Relaxed structures: amorphous In69Sn19W7Mg5 oxide

A learned potential made each cell by melting and quenching, and DFT then relaxed it at 0 K.

A cell of the glass, with its volume free (In26Mg2O64Sn7W3), relaxed in r2SCAN+rVV10:
102
Lattice="10.998 0 0 0 10.998 0 0 0 10.998" pbc="T T T"
O 3.444 5.47 0.142
O 1.215 7.194 0.1
In 6.132 2.878 0.242
In 0.135 2.607 0.272
O 5.6 0.03 0.53
In 3.579 0.759 0.518
O 9.024 7.053 0.738
O 6.513 5.008 0.835
O 5.611 7.94 0.921
In 9.443 9.155 0.927
O 1.039 4.436 0.956
O 3.104 9.649 0.998
W 1.952 5.974 1.103
O 1.78 1.561 1.162
O 7.511 2.163 1.655
O 4.663 2.109 1.786
O 9.117 4.778 1.854
O 10.36 1.97 2.13
In 6.537 0.487 2.348
O 2.92 7.059 2.302
Sn 4.257 8.623 2.318
O 8.174 10.092 2.304
Sn 6.302 5.544 2.745
O 0.744 6.108 2.844
In 9.687 6.639 2.757
O 10.508 8.613 2.796
Sn 8.83 2.963 2.92
In 1.161 1.48 3.121
O 4.485 4.73 3.081
O 5.611 9.845 3.325
Sn 3.977 2.804 3.475
O 7.761 6.702 3.547
O 5.26 7.137 3.669
O 7.231 4.016 3.807
In 1.379 8.109 3.787
In 9.505 10.491 3.796
O 1.866 3.429 3.915
O 3.116 9.205 3.921
O 5.673 1.614 4.124
O 0.476 10.845 4.191
O 2.973 1.205 4.268
O 8.726 1.4 4.369
O 10.017 3.742 4.488
Sn 0.675 4.942 4.584
In 6.823 8.348 4.578
O 10.099 6.323 4.934
In 4.452 10.787 4.918
In 4.189 5.762 5.027
O 2.143 6.284 5.113
O 8.537 9.411 5.268
O 4.14 3.489 5.414
In 8.289 5.215 5.383
Sn 6.192 2.945 5.623
O 6.059 5.051 5.877
O 0.736 8.482 5.853
Mg 2.386 2.688 6
O 5.842 9.471 6.047
In 9.738 2.187 6.129
In 1.279 10.513 6.112
O 7.991 3.38 6.399
O 7.744 6.982 6.418
O 0.756 1.577 6.467
O 0.982 4.223 6.502
In 9.675 7.959 6.481
O 3.282 10.49 6.615
O 5.93 1.287 6.698
O 4.261 7.095 6.692
In 7.359 10.555 7.047
In 2.062 7.188 7.103
O 8.893 0.857 7.647
In 6.137 6.293 7.627
O 10.847 6.468 7.556
In 4.45 9.068 7.714
O 3.18 2.412 7.809
O 9.94 3.622 7.973
O 8.836 9.154 7.955
O 0.618 10.353 8.111
W 0.309 4.804 8.212
O 2.075 5.535 8.457
In 1.438 1.341 8.596
In 4.997 1.446 8.588
O 5.769 10.472 8.62
O 2.771 8.298 8.692
Mg 8.686 2.388 9.024
O 5.142 5.034 8.957
O 5.783 7.843 9.098
Sn 9.844 10.481 9.078
In 3.321 4.056 9.257
O 6.807 2.252 9.416
O 1.16 3.426 9.409
O 2.842 0.164 9.636
O 7.714 5.759 9.607
O 10.469 1.351 9.702
O 10.43 5.515 9.887
In 1.916 9.313 10.238
O 4.248 2.52 10.298
In 6.354 9.481 10.404
O 8.32 10.116 10.435
In 5.351 6.347 10.563
O 10.935 9.651 10.627
O 9.048 3.503 10.695
W 8.904 5.335 10.842

A cell of the glass, with its volume free (In26Mg2O61Sn7W2), relaxed in r2SCAN+rVV10:
98
Lattice="11.0439 0 0 0 11.0439 0 0 0 11.0439" pbc="T T T"
O 8.802 7.624 0.015
O 2.611 9.399 0.102
O 5.017 0.283 0.165
Sn 6.736 1.367 0.157
O 3.915 5.435 0.466
O 10.519 10.013 0.619
O 7.714 10.673 0.648
O 5.992 3.092 0.823
O 8.47 2.224 0.954
O 1.588 6.856 1.011
O 1.434 4.334 1.064
In 0.863 8.705 1.073
O 7.028 5.667 1.163
In 6 9.518 1.247
In 3.098 11.03 1.235
In 9.853 0.736 1.318
O 9.576 5.272 1.381
Sn 8.446 7.006 1.885
O 0.498 1.861 2.011
In 7.868 3.939 1.98
In 0.371 5.741 2.269
Mg 3.715 5.222 2.418
O 10.297 7.755 2.627
O 7.024 8.292 2.55
O 4.34 9.925 2.607
O 2.873 1.276 2.813
O 1.526 9.424 2.995
O 9.484 10.84 3.272
O 6.64 0.096 3.473
O 5.33 5.401 3.473
O 2.653 6.501 3.544
W 1.383 2.258 3.664
O 2.21 3.857 3.697
O 8.187 6.242 3.826
In 4.576 0.627 3.925
O 7.888 3.263 3.939
In 3.169 8.508 3.988
In 10.88 9.128 4.152
O 0.185 5.445 4.262
In 6.305 7.078 4.251
O 10.83 2.599 4.443
W 8.091 10.734 4.424
O 4.669 2.62 4.512
In 6.115 4.009 4.815
O 5.061 8.53 4.969
O 2.011 1.433 5.172
Sn 1.984 5.482 5.203
O 8.116 9.124 5.162
In 9.623 6.182 5.306
O 2.857 9.834 5.61
In 9.088 2.854 5.698
O 10.673 10.577 5.679
O 8.138 0.86 5.785
O 10.609 7.851 5.931
O 4.888 0.508 5.975
O 6.153 5.779 6.123
O 2.659 7.113 6.232
O 3.363 4.448 6.295
In 3.683 2.382 6.393
O 8.986 4.778 6.574
O 6.997 3.13 6.714
Sn 4.625 9.633 6.661
In 1.482 10.898 6.777
O 0.756 5.274 6.862
In 9.827 9.396 7.199
In 4.257 6.088 7.346
In 6.502 1.172 7.452
O 10.104 2.336 7.477
O 6.415 10.127 7.494
O 2.018 1.692 7.731
Sn 7.29 4.995 7.709
In 1.126 7.273 7.76
O 4.985 7.997 7.847
In 0.741 3.525 7.954
O 0.735 9.326 8.013
O 4.803 2.179 8.197
O 8.146 6.771 8.301
O 3.506 10.284 8.337
O 5.535 5.205 8.741
In 6.935 8.433 8.718
O 8.695 9.581 8.802
O 2.92 6.807 9.051
In 3.467 1.129 9.282
O 7.428 1.411 9.337
In 9.167 2.532 9.385
O 2.16 3.817 9.548
O 7.965 4.34 9.555
O 0.359 6.545 9.597
In 3.819 8.634 9.661
O 10.638 3.978 9.825
In 9.452 5.874 10.03
O 10.614 1.419 10.453
Sn 2.122 5.631 10.529
O 5.734 8.479 10.492
Mg 9.015 9.5 10.659
In 5.763 4.882 10.756
O 2.417 1.436 10.966
Sn 0.93 2.774 11.008

A cell of the glass, with its volume free (In26Mg2O64Sn7W3), relaxed in r2SCAN+rVV10:
102
Lattice="11.1168 0 0 0 11.1168 0 0 0 11.1168" pbc="T T T"
O 1.485 2.893 0.117
O 6.353 5.637 0.149
O 5.119 9.204 0.245
O 1.104 5.643 0.313
Sn 6.583 1.7 0.525
Mg 1.355 0.904 0.65
Sn 11.013 4.09 0.588
O 1.912 8.522 0.732
Mg 7.065 9.804 0.737
O 9.154 4.903 0.792
O 3.012 11.005 1.131
O 8.65 1.635 1.273
O 10.442 7.708 1.342
O 3.677 4.554 1.496
In 3.687 8.843 1.685
O 6.014 0.252 1.825
O 6.228 3.163 1.879
In 5.58 5.394 2.024
In 1.268 6.981 1.978
O 0.091 0.75 2.201
In 8.464 3.557 2.24
O 2.23 2.316 2.422
O 8.2 9.86 2.471
O 10.664 3.442 2.588
In 4.135 0.648 2.69
O 3.403 7.122 2.85
O 6.247 7.155 3.077
In 9.746 8.345 3.134
In 9.175 0.536 3.177
Sn 3.011 4.057 3.347
O 1.415 5.377 3.448
O 4.571 9.717 3.456
W 0.942 1.634 3.569
O 7.798 2.107 3.749
O 7.298 4.51 3.68
O 9.494 6.348 3.765
O 0.788 7.998 3.802
O 4.2 2.332 3.944
O 4.899 4.578 3.877
In 6.617 10.166 3.864
O 2.034 0.296 4.199
W 6.137 2.93 4.19
O 10.309 10.081 4.198
In 10.601 4.685 4.426
In 4.662 7.703 4.428
O 5.821 0.826 4.629
In 7.592 6.347 4.58
O 10.626 1.625 4.694
O 1.543 3.173 4.669
O 7.603 8.742 5.041
In 1.156 9.65 5.086
In 1.767 6.692 5.185
O 8.53 0.437 5.618
O 2.878 8.422 5.577
O 9.284 3.818 5.776
O 5.79 6.524 5.829
In 4.23 1.02 5.949
O 6.194 3.285 5.87
O 3.113 5.258 5.939
In 9.253 9.694 6.119
O 0.352 5.573 6.275
O 5.235 9.032 6.368
Sn 9.486 2.011 6.48
O 8.492 6.821 6.503
O 11.014 8.686 6.539
In 1.701 3.845 6.742
O 2.885 10.647 6.653
O 3.405 2.612 6.911
Sn 6.875 7.898 7.022
O 0.257 2.286 7.327
In 4.558 5.63 7.418
W 3.67 9.167 7.466
In 10.27 6.77 7.575
O 5.516 1.204 7.658
O 3.282 7.404 7.823
O 7.964 9.383 7.806
O 8.767 1.209 8.176
O 6.046 6.782 8.449
In 6.99 11.112 8.422
O 5.064 9.824 8.649
Sn 4.285 2.362 8.735
O 1.865 4.058 8.849
O 4.621 4.278 9.079
O 2.663 9.519 9.072
O 9.013 6.061 9.177
O 2.686 1.26 9.323
Sn 0.89 2.288 9.274
O 0.018 7.624 9.285
In 1.936 7.716 9.934
O 10.273 3.3 9.981
In 7.865 4.736 10.146
In 9.22 1.411 10.25
O 7.43 2.783 10.166
O 0.071 0.703 10.255
In 3.914 10.749 10.305
O 3.665 6.674 10.442
In 5.736 7.418 10.388
O 7.448 0.11 10.488
O 4.926 1.506 10.511
In 2.97 4.691 10.656
In 9.514 7.439 10.679
O 7.657 8.258 10.86

A cell of the glass, with its volume free (In26Mg2O64Sn7W3), relaxed in r2SCAN+rVV10:
102
Lattice="11.0093 0 0 0 11.0093 0 0 0 11.0093" pbc="T T T"
O 5.398 7.311 0.039
O 0.997 4.252 0.1
In 4.575 5.279 0.056
In 3.704 8.725 0.361
O 9.405 9.683 0.417
Mg 4.315 1.233 0.54
O 4.515 3.222 0.659
In 6.683 3.156 0.657
O 8.771 3.773 0.658
Mg 1.446 6.113 0.909
O 10.518 6.771 0.879
O 7.936 6.934 0.964
O 0.91 10.189 1.05
In 7.686 10.783 1.163
O 2.26 1.896 1.416
In 0.188 2.62 1.442
O 3.689 10.504 1.419
O 6.105 5.216 1.607
O 6.024 1.317 1.654
O 3.168 5.389 1.775
In 9.215 5.361 1.849
W 6.363 7.196 1.877
In 10.959 8.553 2.063
O 6.757 8.957 2.053
O 4.45 7.898 2.281
In 3.412 3.412 2.442
Sn 1.913 0.198 2.491
O 1.228 6.843 2.77
O 8.413 0.801 2.851
O 10.758 4.038 2.926
O 0.282 1.292 3.225
In 4.532 9.831 3.274
In 3.174 6.747 3.455
O 9.55 9.062 3.492
O 1.595 9.453 3.519
In 6.613 1.665 3.637
O 6.624 6.673 3.62
O 9.223 6.259 3.69
O 3.363 0.556 3.822
O 4.846 2.975 3.959
O 6.116 10.634 4.148
In 9.709 0.029 4.245
O 2.182 3.385 4.158
O 7.533 3.522 4.312
In 0.127 5.915 4.254
Sn 0.307 2.877 4.739
In 5.883 4.698 4.683
In 8.358 7.824 4.74
O 3.596 8.614 4.757
O 4.225 5.876 4.991
In 3.342 1.988 5.318
O 0.992 7.545 5.26
O 0.422 10.546 5.397
O 9.689 1.936 5.474
W 1.805 9.102 5.511
O 6.527 8.349 5.722
O 6.917 1.314 5.804
O 0.118 4.606 5.785
O 8.709 9.99 5.996
Sn 6.728 10.344 5.997
Sn 8.037 2.884 6.234
O 1.358 2.019 6.295
In 4.707 7.427 6.327
O 9.519 7.38 6.51
O 2.685 10.578 6.514
O 8.406 4.767 6.708
O 5.894 4.134 6.813
O 4.326 1.599 7.022
O 2.85 7.995 6.987
Sn 0.815 0.371 7.267
O 0.736 9.15 7.254
In 10.146 5.56 7.458
Sn 9.689 9.068 7.604
O 5.904 10.312 7.8
O 5.66 6.902 8.101
O 7.93 2.314 8.206
In 7.058 5.38 8.239
O 10.065 0.035 8.35
In 4.778 3.11 8.335
In 3.761 10.989 8.321
O 0.959 6.006 8.43
O 2.628 3.197 8.678
O 10.861 3.713 8.705
In 1.888 7.953 8.85
O 8.154 8.684 8.846
O 1.652 0.124 9.116
In 6.834 0.671 9.177
O 8.873 5.867 9.21
W 1.514 4.421 9.343
In 6.051 8.573 9.264
O 3.864 9.13 9.324
O 10.846 8.649 9.439
O 4.837 1.337 9.615
O 5.983 4.248 9.712
In 9.289 2.784 9.778
O 2.941 5.535 9.807
Sn 10.938 10.592 10.31
In 9.222 7.631 10.402
O 6.398 10.146 10.581
O 7.843 1.537 10.744
O 10.652 1.535 10.8
O 1.989 7.743 10.967

A cell of the glass, with its volume free (In26Mg2O63Sn8W2), relaxed in r2SCAN+rVV10:
101
Lattice="11.0185 0 0 0 11.0185 0 0 0 11.0185" pbc="T T T"
O 3.958 4.377 0.12
O 7.793 10.566 0.241
O 0.771 3.625 0.414
O 1.649 0.588 0.655
Sn 0.026 5.527 0.692
O 4.849 10.272 0.755
O 6.627 4.975 0.956
In 8.455 3.671 1.205
In 3.238 6.22 1.156
In 3.871 1.032 1.33
O 9.748 1.972 1.301
O 10.401 9.698 1.308
O 7.616 8.032 1.352
Sn 0.728 2.095 1.73
In 1.435 9.635 1.72
Mg 6.48 9.792 1.793
O 9.444 5.394 1.957
O 2.655 2.567 2.142
O 2.682 8.008 2.166
O 1.286 5.769 2.295
In 9.377 0.158 2.364
O 7.126 3.032 2.682
O 5.172 0.92 2.934
In 5.725 4.498 2.929
O 4.267 5.89 2.935
In 8.36 6.842 2.97
O 2.757 10.758 3.047
O 0.249 0.59 3.143
O 7.628 10.692 3.141
O 5.54 8.918 3.449
O 0.329 3.316 3.514
Sn 1.687 7.152 3.741
O 0.72 8.922 3.736
In 2.618 3.056 4.106
O 6.834 5.961 4.105
Sn 4.457 10.48 4.136
O 8.878 1.786 4.309
In 6.548 1.875 4.339
O 4.651 3.315 4.382
O 8.81 8.243 4.358
In 5.053 7.089 4.628
W 9.989 3.099 4.721
Sn 1.343 10.619 4.688
O 9.114 4.628 4.775
In 7.293 9.631 4.908
O 1.74 1.479 5.243
O 0.424 6.517 5.222
O 3.044 7.004 5.206
O 5.915 0.181 5.395
O 3.119 9.982 5.56
O 2.361 4.092 5.871
O 6.703 3.224 5.987
In 10.129 7.994 5.958
O 5.745 8.546 6.055
In 7.496 5.128 6.185
O 0.084 9.931 6.155
O 10.451 2.722 6.394
In 4.677 3.817 6.509
O 5.423 5.813 6.55
In 1.842 5.983 6.773
O 8.422 9.723 6.8
O 8.407 6.935 6.971
O 3.77 1.811 7.067
In 1.558 2.479 7.064
Mg 3.897 9.129 7.129
In 7.067 8.427 7.694
In 9.955 10.838 7.672
O 8.737 4.512 7.841
O 10.961 6.867 7.871
O 2.706 7.656 7.995
O 3.247 4.891 8.145
O 0.5 1.121 8.275
O 0.748 3.862 8.447
In 4.541 6.451 8.507
O 5.262 3.055 8.555
O 5.226 8.485 8.614
O 5.938 0.308 8.685
W 4.352 1.346 8.725
O 3.41 10.632 8.698
O 8.836 1.21 8.829
In 9.851 3.059 8.824
Sn 9.276 6.17 8.814
O 6.282 5.548 9.346
O 10.68 9.632 9.285
In 1.068 7.792 9.406
O 8.024 7.727 9.528
O 2.875 1.96 9.661
In 1.399 10.999 9.701
In 2.262 4.057 9.896
Sn 7.234 0.988 10.06
O 9.62 4.716 10.318
In 4.139 9.173 10.273
Sn 5.741 3.876 10.374
O 7.566 2.912 10.456
O 1.721 6.055 10.583
O 10.368 7.17 10.632
O 2.062 9.173 10.632
O 5.235 1.756 10.695
O 4.555 7.187 10.816
In 9.228 8.978 10.844
In 6.616 6.85 10.993

A cell of the glass, with its volume free (In26MgO63Sn7W3), relaxed in r2SCAN+rVV10:
100
Lattice="11.064 0 0 0 11.064 0 0 0 11.064" pbc="T T T"
In 7.835 11.011 0.026
O 9.386 3.44 0.051
O 9.582 7.232 0.226
In 3.045 4.761 0.327
In 3.772 0.956 0.414
Sn 0.309 3.419 0.445
O 0.56 1.459 0.825
O 6.705 7.39 0.851
O 7.692 1.662 1.149
O 3.603 6.705 1.35
In 3.282 8.719 1.347
In 10.161 8.952 1.331
O 2.604 10.639 1.45
O 7.416 4.53 1.641
In 5.665 5.7 1.573
O 8.178 9.704 1.63
O 1.643 4.083 1.797
W 8.416 3.104 1.92
O 5.169 9.47 2.233
O 4.641 1.549 2.296
O 4.14 4.463 2.311
O 10.203 3.41 2.352
Sn 6.897 8.502 2.551
O 10.629 10.525 2.697
In 1.411 0.259 2.993
In 2.777 6.106 3.221
O 9.833 7.968 3.197
O 2.209 8.22 3.175
O 6.41 6.743 3.406
O 0.599 5.989 3.515
In 5.326 0.051 3.591
O 2.046 2.085 3.624
O 8.015 2.632 3.608
Sn 3.905 2.984 3.653
In 0.748 3.765 3.748
O 7.264 9.863 4.145
In 9.326 10.33 4.351
O 5.45 4.064 4.575
O 2.629 4.454 4.633
W 10.951 7.35 4.571
O 4.636 1.575 4.993
O 4.071 6.785 5.014
O 2.122 10.59 4.987
In 2.986 8.655 5.103
O 4.779 9.837 5.203
Sn 5.968 5.928 5.255
O 10.85 9.138 5.281
O 10.682 3.756 5.426
O 9.967 0.885 5.484
In 8.767 2.935 5.518
O 9.757 6.525 5.525
O 1.484 7.184 5.695
O 7.533 4.692 6.073
In 6.649 9.379 6.242
O 6.96 7.323 6.312
In 3.7 0.268 6.444
O 7.207 1.625 6.418
In 5.737 3.084 6.425
In 2.848 5.587 6.474
In 0.539 10.847 6.456
O 8.516 10.024 6.84
O 4.895 5.115 6.993
O 1.867 1.283 7.06
Mg 8.833 0.893 7.339
In 8.619 6.089 7.257
In 0.186 3.617 7.442
O 3.136 9.392 7.455
O 9.353 2.82 7.591
O 4.347 1.875 7.742
O 2.21 4.011 7.701
O 5.603 10.452 7.733
O 0.641 9.08 8.035
O 10.411 5.344 8.164
O 10.528 0.294 8.277
O 2.557 6.843 8.303
O 6.386 3.297 8.631
In 9.532 9.528 8.616
In 6.098 1.206 8.709
Sn 2.586 2.264 8.698
O 9.213 7.546 8.674
W 2.223 8.508 8.832
In 5.662 5.302 8.916
O 6.051 7.362 9.139
O 8.088 1.121 9.346
In 8.379 3.351 9.319
O 7.806 5.433 9.334
O 0.589 2.56 9.45
In 5.449 9.305 9.46
O 2.347 0.355 9.692
In 10.928 6.52 9.785
O 7.609 9.347 9.849
Sn 0.388 0.585 10.09
Sn 7.819 7.309 10.228
O 3.557 8.897 10.189
O 1.155 8.126 10.372
O 5.537 0.17 10.537
O 3.31 2.771 10.516
O 1.09 5.038 10.544
O 10.093 10.269 10.686
O 4.977 5.027 10.773
